Relaxed point defects in Au3Ag2S5 (C2/m)

Each is one defect in a periodic cell, named by the atoms that it adds and removes. Nearby atoms may have rearranged, and its site needn't be the most stable one. Unless it was free, the lattice is the bulk crystal's, which may come from another functional.

One Ag vacancy (Ag23Au36S60), relaxed in r2SCAN:
119
Lattice="-8.0406 3.5206 -0.0238 -4.0203 -8.8016 -0.0119 1.2012 -1.7603 30.3975" pbc="T T T"
Au -8 -7.042 -0.01
Au -12.022 -5.282 -0.024
Au -3.98 -5.281 0.001
Au -8.003 -3.523 -0.012
Au -3.981 -1.759 0.002
Au -8.003 0 -0.01
S -5.448 -5.28 1.766
S -9.471 -3.525 1.753
S -5.45 -1.758 1.766
S -9.474 -0.002 1.753
S -1.43 -0.001 1.776
S -5.447 1.759 1.767
Au -8.685 -5.283 3.146
Au -8.691 -1.763 3.143
Au -4.668 -7.041 3.155
Au -4.667 -3.519 3.156
Au -0.649 -1.762 3.166
Au -4.666 0 3.159
S -3.938 -8.803 4.569
S -7.953 -7.043 4.564
S -3.948 -5.28 4.576
S -7.96 -3.521 4.563
S -3.942 -1.76 4.579
S -7.965 -0.003 4.56
Ag -5.767 -5.257 6.181
Ag -9.779 -3.533 6.164
Ag -1.753 -3.533 6.173
Ag -5.765 -1.776 6.175
Ag -1.736 0.001 6.179
Ag -5.753 1.768 6.172
S -3.598 -7.039 7.73
S -7.621 -5.279 7.731
S -3.594 -3.517 7.738
S -7.612 -1.761 7.736
S -7.605 1.753 7.723
S -3.569 -0.001 7.753
Au -6.953 -7.049 9.19
Au -11.011 -5.282 9.168
Au -2.961 -5.278 9.194
Au -6.986 -3.524 9.197
Au -2.922 -1.751 9.2
Au -6.959 -0.001 9.189
S -10.386 -3.522 10.628
S -6.335 -1.769 10.647
S -6.347 1.773 10.642
S -6.348 -5.287 10.651
S -2.32 -3.521 10.659
S -2.311 0.002 10.654
Ag -4.285 -7.118 12.125
Ag -8.257 -5.368 12.161
Ag -4.236 -3.434 12.162
Ag -0.217 -1.759 12.179
Ag -8.21 -1.688 12.196
S -6.156 -7.034 13.681
S -10.169 -5.281 13.67
S -2.105 -5.279 13.7
S -6.142 -3.515 13.677
S -2.124 -1.772 13.698
S -6.164 -0.002 13.689
Au -5.502 -5.278 15.129
Au -9.528 -3.523 15.133
Au -5.535 -1.753 15.137
Au -5.546 1.751 15.139
Au -1.478 -3.52 15.159
Au -1.51 0.001 15.15
S -4.876 -7.041 16.591
S -8.893 -5.284 16.589
S -4.865 -3.523 16.595
S -8.891 -1.762 16.598
S -0.863 -1.754 16.616
S -4.899 0.001 16.587
Ag -6.728 -7.025 18.149
Ag -6.725 -3.546 18.143
Ag -10.739 -5.269 18.152
Ag -2.716 -5.267 18.161
Ag -2.721 -1.767 18.163
Ag -6.737 -0.001 18.157
S -4.544 -8.798 19.747
S -8.567 -7.041 19.729
S -4.55 -5.281 19.746
S -8.56 -3.523 19.732
S -4.557 -1.758 19.744
S -0.532 -3.519 19.762
Au -3.877 -7.039 21.192
Au -7.899 -5.283 21.178
Au -3.884 -3.519 21.189
Au -7.899 -1.761 21.179
Au 0.143 -1.759 21.204
Au -3.881 0 21.187
S -3.202 -8.8 22.635
S -7.226 -7.044 22.62
S -3.206 -5.276 22.633
S -7.225 -3.522 22.62
S -3.209 -1.76 22.632
S -7.226 0 22.622
Ag -5.027 -8.8 24.216
Ag -9.05 -7.043 24.203
Ag -5.028 -5.279 24.218
Ag -9.047 -3.521 24.205
Ag -1.01 -3.519 24.228
Ag -5.031 -1.759 24.217
S -2.82 -7.04 25.826
S -6.842 -5.281 25.815
S -2.821 -3.52 25.827
S -6.843 -1.761 25.815
S -2.82 0 25.825
S -6.841 1.76 25.815
Au -6.112 -7.041 27.231
Au -10.132 -5.281 27.219
Au -2.091 -5.28 27.244
Au -6.113 -3.52 27.232
Au -2.091 -1.76 27.243
Au -6.112 0 27.232
S -5.331 -8.801 28.623
S -9.351 -7.041 28.61
S -5.332 -5.281 28.623
S -9.35 -3.52 28.611
S -1.311 -3.52 28.635
S -5.332 -1.76 28.624
